Relaxed structures: Pm-3m ScAl3(100) on I41/amd ScPO4(110)

5 cells of ScAl3(100) on 3 of ScPO4(110), with [011] along [001]; the film is strained by +0.5% and −3.5% in the plane and +1.1% along its normal. The learned potential PET-MAD placed the film on the substrate, for up to three pairs of terminations. DFT then relaxed up to 6 Å on each side of the interface, with the rest of the substrate held and the rest of the film rigid, and the same atoms of each slab alone.

The interface (45 Al, 96 O, 24 P and 39 Sc atoms), relaxed in r2SCAN+rVV10:
204
Lattice="3.0715 4.9168 0 -13.342 4.9168 0 0 0 43.2" pbc="T T F"
O -1.218 1.14 6.514
O -6.64 3.771 6.505
O -1.169 3.771 6.505
O -9.089 6.057 6.514
O -3.618 6.057 6.514
O -9.04 8.688 6.505
P -6.671 2.458 7.297
P -1.2 2.458 7.297
P -9.071 7.375 7.297
Sc -10.608 4.914 7.532
Sc -5.137 4.914 7.532
Sc 0.334 4.914 7.532
O -2.478 2.186 8.184
O -5.401 2.737 8.196
O 0.07 2.737 8.196
O -10.349 7.103 8.184
O -4.878 7.103 8.184
O -7.801 7.654 8.196
O -9.117 4.567 8.926
O -3.646 4.567 8.926
O 1.826 4.567 8.926
O -12.102 5.27 8.918
O -6.631 5.27 8.918
O -1.16 5.27 8.918
Sc -3.936 2.459 9.707
Sc 1.536 2.459 9.707
Sc -6.335 7.376 9.707
P -0.001 0.001 9.756
P -7.872 4.917 9.756
P -2.401 4.917 9.756
O -0.18 1.271 10.589
O -7.689 3.644 10.585
O -2.217 3.644 10.585
O -8.051 6.188 10.589
O -2.579 6.188 10.589
O -10.088 8.561 10.585
O -2.922 1.269 11.213
O -4.946 3.646 11.215
O 0.525 3.646 11.215
O -10.793 6.186 11.213
O -5.322 6.186 11.213
O -7.346 8.563 11.215
Sc -6.671 2.458 12.058
Sc -1.2 2.458 12.058
P -10.607 4.917 12.058
P -5.135 4.917 12.058
P 0.336 4.917 12.058
Sc -9.071 7.375 12.058
O -11.833 4.537 12.897
O -6.361 4.537 12.897
O -0.89 4.537 12.897
O -9.38 5.297 12.897
O -3.909 5.297 12.897
O 1.562 5.297 12.897
O -5.162 2.078 13.54
O 0.31 2.078 13.54
O -2.709 2.838 13.54
O -7.561 6.995 13.54
O -10.58 7.755 13.54
O -5.109 7.755 13.54
Sc 0 0 14.378
P -3.935 2.458 14.378
P 1.536 2.458 14.378
Sc -7.871 4.917 14.378
Sc -2.4 4.917 14.378
P -6.335 7.375 14.378
O -9.603 3.727 15.217
O -4.132 3.727 15.217
O 1.339 3.727 15.217
O -11.61 6.107 15.217
O -6.139 6.107 15.217
O -0.668 6.107 15.217
O -1.004 1.19 15.86
O -6.867 3.727 15.86
O -1.396 3.727 15.86
O -8.874 6.107 15.86
O -3.403 6.107 15.86
O -9.267 8.644 15.86
P -6.671 2.458 16.698
P -1.2 2.458 16.698
Sc -10.607 4.917 16.698
Sc -5.135 4.917 16.698
Sc 0.336 4.917 16.698
P -9.071 7.375 16.698
O -2.426 2.078 17.537
O -5.445 2.838 17.537
O 0.026 2.838 17.537
O -10.297 6.995 17.537
O -4.826 6.995 17.537
O -7.844 7.755 17.537
O -9.097 4.537 18.18
O -3.626 4.537 18.18
O 1.845 4.537 18.18
O -12.116 5.297 18.18
O -6.645 5.297 18.18
O -1.173 5.297 18.18
P 0 0 19.019
Sc -3.935 2.458 19.019
Sc 1.536 2.458 19.019
P -7.871 4.917 19.019
P -2.4 4.917 19.019
Sc -6.335 7.375 19.019
O -0.193 1.281 19.843
O -7.677 3.639 19.849
O -2.208 3.644 19.856
O -8.065 6.183 19.871
O -2.594 6.188 19.86
O -10.073 8.567 19.87
O -2.938 1.271 20.463
O 0.528 3.646 20.472
O -4.948 3.656 20.478
O -5.331 6.197 20.492
O -10.797 6.181 20.554
O -7.319 8.547 20.554
Sc -1.196 2.445 21.306
Sc -6.682 2.471 21.316
P -5.145 4.92 21.328
P 0.339 4.921 21.306
P -10.591 4.907 21.399
Sc -9.063 7.373 21.402
O -0.89 4.54 22.147
O 1.561 5.314 22.135
O -11.81 4.501 22.244
O -6.373 4.541 22.164
O -9.367 5.302 22.246
O -3.919 5.296 22.175
O 0.295 2.057 22.766
O -5.186 2.154 22.795
O -2.695 2.811 22.794
O -5.083 7.73 22.839
O -10.598 7.808 22.88
O -7.531 6.941 22.952
P -3.944 2.492 23.626
P 1.464 2.522 23.646
Sc -2.367 4.913 23.575
Sc -0.052 0.04 23.692
Sc -7.823 4.859 23.731
P -6.256 7.296 23.724
O 1.105 3.841 24.366
O -4.004 3.744 24.538
O -5.981 5.998 24.53
O -0.783 6.13 24.491
O -11.646 6.175 24.511
O -9.507 3.644 24.6
Al 0.888 4.425 26.226
Al -0.894 2.063 26.326
Al -6.816 2.801 26.297
Al -3.03 3.748 26.336
Al -5.57 5.299 26.31
Al -1.459 5.944 26.322
Al -9.479 4.18 26.407
Al -11.705 5.837 26.373
Al -10.008 8.355 26.415
Al -8.185 6.52 26.474
Al -5.061 3.207 28.322
Al -5.907 7.153 28.302
Al -0.343 0.268 28.435
Sc -2.732 1.676 28.399
Al -1.196 4.13 28.428
Sc -3.538 5.675 28.361
Sc 1.182 2.725 28.454
Sc -7.439 4.677 28.455
Al -9.79 6.209 28.525
Sc -8.229 8.664 28.485
Al -0.782 2.225 30.49
Al -7.021 2.707 30.469
Al -3.13 3.699 30.462
Al -9.376 4.197 30.498
Al 0.761 4.677 30.48
Al -5.478 5.162 30.459
Al -11.766 5.679 30.507
Al -1.602 6.166 30.46
Al -7.826 6.657 30.499
Al -10.207 8.14 30.507
Al -0.354 0.261 32.541
Sc -2.716 1.736 32.543
Sc 1.181 2.719 32.543
Al -5.077 3.211 32.541
Al -1.18 4.194 32.541
Sc -7.438 4.686 32.543
Sc -3.541 5.669 32.543
Al -9.799 6.161 32.541
Al -5.902 7.144 32.541
Sc -8.264 8.619 32.543
Al -0.766 2.232 34.625
Al -7.026 2.721 34.626
Al -3.129 3.705 34.626
Al -9.386 4.198 34.625
Al 0.768 4.688 34.626
Al -5.489 5.182 34.625
Al -11.749 5.671 34.626
Al -1.592 6.165 34.625
Al -7.852 6.655 34.626
Al -10.211 8.132 34.625
Al -0.354 0.264 36.671
Sc -2.716 1.738 36.657
Sc 1.181 2.721 36.657
Al -5.077 3.214 36.671
Al -1.18 4.198 36.671
Sc -7.439 4.688 36.657
Sc -3.542 5.672 36.657
Al -9.799 6.165 36.671
Al -5.902 7.148 36.671
Sc -8.264 8.622 36.657

The strained slab of Pm-3m ScAl3(100) alone (45 Al and 15 Sc atoms), relaxed in r2SCAN+rVV10:
60
Lattice="3.0715 4.9168 0 -13.342 4.9168 0 0 0 24" pbc="T T F"
Al -0.755 2.22 6.84
Al -7.013 2.711 6.838
Al -3.116 3.694 6.838
Al -9.375 4.187 6.84
Al 0.78 4.678 6.838
Al -5.478 5.17 6.84
Al -11.736 5.661 6.838
Al -1.581 6.153 6.84
Al -7.839 6.644 6.838
Al -10.2 8.12 6.84
Al -0.342 0.253 8.894
Sc -2.704 1.728 8.941
Sc 1.193 2.711 8.941
Al -5.065 3.203 8.894
Al -1.168 4.186 8.894
Sc -7.426 4.678 8.941
Sc -3.529 5.661 8.941
Al -9.787 6.153 8.894
Al -5.89 7.136 8.894
Sc -8.252 8.611 8.941
Al -0.755 2.22 10.986
Al -7.013 2.711 10.987
Al -3.116 3.695 10.987
Al -9.375 4.186 10.986
Al 0.781 4.678 10.987
Al -5.478 5.17 10.986
Al -11.736 5.661 10.987
Al -1.581 6.153 10.986
Al -7.839 6.645 10.987
Al -10.2 8.12 10.986
Al -0.342 0.253 13.048
Al -5.064 3.203 13.048
Al -1.167 4.187 13.048
Al -9.787 6.153 13.048
Al -5.89 7.137 13.048
Sc -2.703 1.728 13.051
Sc 1.194 2.711 13.051
Sc -7.426 4.678 13.051
Sc -3.529 5.662 13.051
Sc -8.252 8.612 13.051
Al -0.754 2.224 15.133
Al -7.014 2.713 15.133
Al -3.117 3.697 15.133
Al -9.373 4.191 15.133
Al 0.78 4.68 15.133
Al -5.476 5.174 15.133
Al -11.736 5.664 15.133
Al -1.579 6.157 15.133
Al -7.84 6.647 15.133
Al -10.199 8.124 15.133
Al -0.342 0.257 17.178
Sc -2.704 1.73 17.164
Sc 1.193 2.714 17.164
Al -5.064 3.207 17.178
Al -1.167 4.19 17.178
Sc -7.426 4.681 17.164
Sc -3.529 5.664 17.164
Al -9.787 6.157 17.178
Al -5.89 7.14 17.178
Sc -8.252 8.614 17.164

The interface (45 Al, 96 O, 24 P and 39 Sc atoms), relaxed in r2SCAN+rVV10:
204
Lattice="3.0715 4.9168 0 -13.342 4.9168 0 0 0 44.8" pbc="T T F"
O -1.218 1.14 7.066
O -6.64 3.771 7.058
O -1.169 3.771 7.058
O -9.089 6.057 7.066
O -3.618 6.057 7.066
O -9.04 8.688 7.058
P -6.671 2.458 7.85
P -1.2 2.458 7.85
P -9.071 7.375 7.85
Sc -10.608 4.914 8.085
Sc -5.137 4.914 8.085
Sc 0.334 4.914 8.085
O -2.478 2.186 8.737
O -5.401 2.737 8.749
O 0.07 2.737 8.749
O -10.349 7.103 8.737
O -4.878 7.103 8.737
O -7.801 7.654 8.749
O -9.117 4.567 9.479
O -3.646 4.567 9.479
O 1.826 4.567 9.479
O -12.102 5.27 9.471
O -6.631 5.27 9.471
O -1.16 5.27 9.471
P -0.001 0.001 10.309
Sc -3.936 2.459 10.26
Sc 1.536 2.459 10.26
P -7.872 4.917 10.309
P -2.401 4.917 10.309
Sc -6.335 7.376 10.26
O -0.18 1.271 11.142
O -7.689 3.644 11.138
O -2.217 3.644 11.138
O -8.051 6.188 11.142
O -2.579 6.188 11.142
O -10.088 8.561 11.138
O -2.922 1.269 11.766
O -4.946 3.646 11.768
O 0.525 3.646 11.768
O -10.793 6.186 11.766
O -5.322 6.186 11.766
O -7.346 8.563 11.768
Sc -6.671 2.458 12.611
Sc -1.2 2.458 12.611
P -10.607 4.917 12.611
P -5.135 4.917 12.611
P 0.336 4.917 12.611
Sc -9.071 7.375 12.611
O -11.833 4.537 13.45
O -6.361 4.537 13.45
O -0.89 4.537 13.45
O -9.38 5.297 13.45
O -3.909 5.297 13.45
O 1.562 5.297 13.45
O -5.162 2.078 14.093
O 0.31 2.078 14.093
O -2.709 2.838 14.093
O -7.561 6.995 14.093
O -10.58 7.755 14.093
O -5.109 7.755 14.093
Sc 0 0 14.931
P -3.935 2.458 14.931
P 1.536 2.458 14.931
Sc -7.871 4.917 14.931
Sc -2.4 4.917 14.931
P -6.335 7.375 14.931
O -9.603 3.727 15.77
O -4.132 3.727 15.77
O 1.339 3.727 15.77
O -11.61 6.107 15.77
O -6.139 6.107 15.77
O -0.668 6.107 15.77
O -1.004 1.19 16.413
O -6.867 3.727 16.413
O -1.396 3.727 16.413
O -8.874 6.107 16.413
O -3.403 6.107 16.413
O -9.267 8.644 16.413
P -6.671 2.458 17.251
P -1.2 2.458 17.251
Sc -10.607 4.917 17.251
Sc -5.135 4.917 17.251
Sc 0.336 4.917 17.251
P -9.071 7.375 17.251
O -2.426 2.078 18.09
O -5.445 2.838 18.09
O 0.026 2.838 18.09
O -10.297 6.995 18.09
O -4.826 6.995 18.09
O -7.844 7.755 18.09
O -9.097 4.537 18.733
O -3.626 4.537 18.733
O 1.845 4.537 18.733
O -12.116 5.297 18.733
O -6.645 5.297 18.733
O -1.173 5.297 18.733
P 0 0 19.571
Sc -3.935 2.458 19.571
Sc 1.536 2.458 19.571
P -7.871 4.917 19.571
P -2.4 4.917 19.571
Sc -6.335 7.375 19.571
O -0.188 1.273 20.402
O -2.203 3.633 20.389
O -7.679 3.655 20.44
O -8.07 6.204 20.383
O -2.593 6.181 20.437
O -10.086 8.562 20.405
O -2.896 1.257 20.996
O 0.56 3.631 21.032
O -10.84 6.211 21.037
O -7.383 8.585 20.983
O -4.937 3.64 21.163
O -5.336 6.191 21.167
P -10.641 4.92 21.847
Sc -9.101 7.373 21.846
Sc -1.171 2.462 21.851
P 0.369 4.916 21.852
P -5.134 4.915 22.012
Sc -3.597 7.371 22.008
O -9.379 5.291 22.635
O -11.858 4.544 22.7
O -0.883 4.544 22.655
O 1.594 5.29 22.695
O -6.359 4.51 22.868
O -3.902 5.314 22.858
O -2.655 2.852 23.241
O -7.592 6.968 23.197
O 0.287 2.095 23.406
O -10.55 7.736 23.429
O -5.126 2.124 23.604
O -5.129 7.687 23.625
Sc 0.001 0.002 24.2
P -3.717 2.352 24.245
P 1.528 2.468 24.243
Sc -8.036 4.923 24.204
Sc -2.242 4.91 24.218
P -6.562 7.487 24.224
O -9.92 3.933 24.813
O -0.363 5.918 24.872
O 1.342 3.769 25.04
O -11.65 6.098 25.07
O -3.641 3.544 25.234
O -6.7 6.328 25.247
Sc 0.978 4.46 27.043
Sc -11.433 5.54 27.114
Sc -2.982 3.507 27.27
Sc -7.464 6.486 27.259
Al -0.59 1.987 27.378
Sc -6.759 2.535 27.401
Al -9.848 8.02 27.391
Al -8.991 4.126 27.465
Al -1.461 5.866 27.473
Al -5.223 4.989 27.637
Al -0.092 0.085 29.317
Al -2.463 1.5 29.33
Al 1.445 2.551 29.275
Al -7.984 8.492 29.341
Al -4.822 3.001 29.442
Al -0.935 3.97 29.354
Al -9.506 6.03 29.357
Al -5.628 6.993 29.437
Al -7.172 4.532 29.464
Al -3.277 5.463 29.468
Al -0.505 2.03 31.449
Sc 1.03 4.49 31.445
Sc -11.476 5.513 31.443
Al -9.941 7.973 31.448
Sc -6.76 2.54 31.503
Sc -2.863 3.491 31.484
Al -9.113 4.045 31.488
Al -5.224 4.999 31.508
Al -1.335 5.953 31.486
Sc -7.585 6.506 31.483
Al -0.088 0.086 33.536
Al -2.45 1.557 33.537
Al 1.447 2.54 33.537
Al -4.811 3.036 33.536
Al -0.914 4.019 33.536
Al -7.172 4.507 33.537
Al -3.275 5.49 33.537
Al -9.533 5.986 33.536
Al -5.636 6.969 33.536
Al -7.998 8.44 33.537
Al -0.503 2.049 35.641
Sc -6.762 2.54 35.575
Sc -2.865 3.523 35.575
Al -9.123 4.016 35.641
Sc 1.032 4.507 35.575
Al -5.225 4.999 35.641
Sc -11.485 5.49 35.575
Al -1.328 5.982 35.641
Sc -7.588 6.474 35.575
Al -9.948 7.949 35.641
Al -0.09 0.084 37.709
Al -2.451 1.556 37.708
Al 1.446 2.539 37.708
Al -4.812 3.034 37.709
Al -0.915 4.018 37.709
Al -7.174 4.506 37.708
Al -3.277 5.489 37.708
Al -9.535 5.984 37.709
Al -5.638 6.968 37.709
Al -8 8.44 37.708

The strained slab of Pm-3m ScAl3(100) alone (45 Al and 15 Sc atoms), relaxed in r2SCAN+rVV10:
60
Lattice="3.0715 4.9168 0 -13.342 4.9168 0 0 0 24" pbc="T T F"
Sc -6.783 2.557 6.765
Sc -2.886 3.54 6.765
Sc 1.011 4.523 6.765
Sc -11.506 5.507 6.765
Sc -7.609 6.49 6.765
Al -0.525 2.065 6.917
Al -9.144 4.032 6.917
Al -5.247 5.015 6.917
Al -1.35 5.998 6.917
Al -9.97 7.965 6.917
Al -0.112 0.098 8.855
Al -2.473 1.573 8.856
Al 1.424 2.556 8.856
Al -4.835 3.048 8.855
Al -0.938 4.032 8.855
Al -7.196 4.523 8.856
Al -3.299 5.506 8.856
Al -9.557 5.998 8.855
Al -5.66 6.982 8.855
Al -8.021 8.457 8.856
Sc -6.783 2.556 10.938
Sc -2.886 3.539 10.938
Sc 1.011 4.523 10.938
Sc -11.506 5.506 10.938
Sc -7.609 6.489 10.938
Al -0.525 2.065 10.95
Al -9.145 4.031 10.95
Al -5.248 5.015 10.95
Al -1.351 5.998 10.95
Al -9.97 7.965 10.95
Al -0.112 0.1 13.004
Al -2.474 1.571 13.005
Al 1.423 2.554 13.005
Al -4.835 3.05 13.004
Al -0.938 4.033 13.004
Al -7.196 4.521 13.005
Al -3.299 5.504 13.005
Al -9.557 6 13.004
Al -5.66 6.983 13.004
Al -8.022 8.454 13.005
Sc -6.786 2.554 15.043
Sc -2.889 3.538 15.043
Sc 1.008 4.521 15.043
Sc -11.509 5.505 15.043
Sc -7.612 6.488 15.043
Al -0.527 2.063 15.108
Al -9.146 4.03 15.108
Al -5.249 5.013 15.108
Al -1.352 5.997 15.108
Al -9.972 7.964 15.108
Al -0.114 0.099 17.177
Al -2.475 1.57 17.176
Al 1.422 2.554 17.176
Al -4.836 3.049 17.177
Al -0.939 4.032 17.177
Al -7.198 4.521 17.176
Al -3.301 5.504 17.176
Al -9.559 5.999 17.177
Al -5.662 6.982 17.177
Al -8.023 8.454 17.176
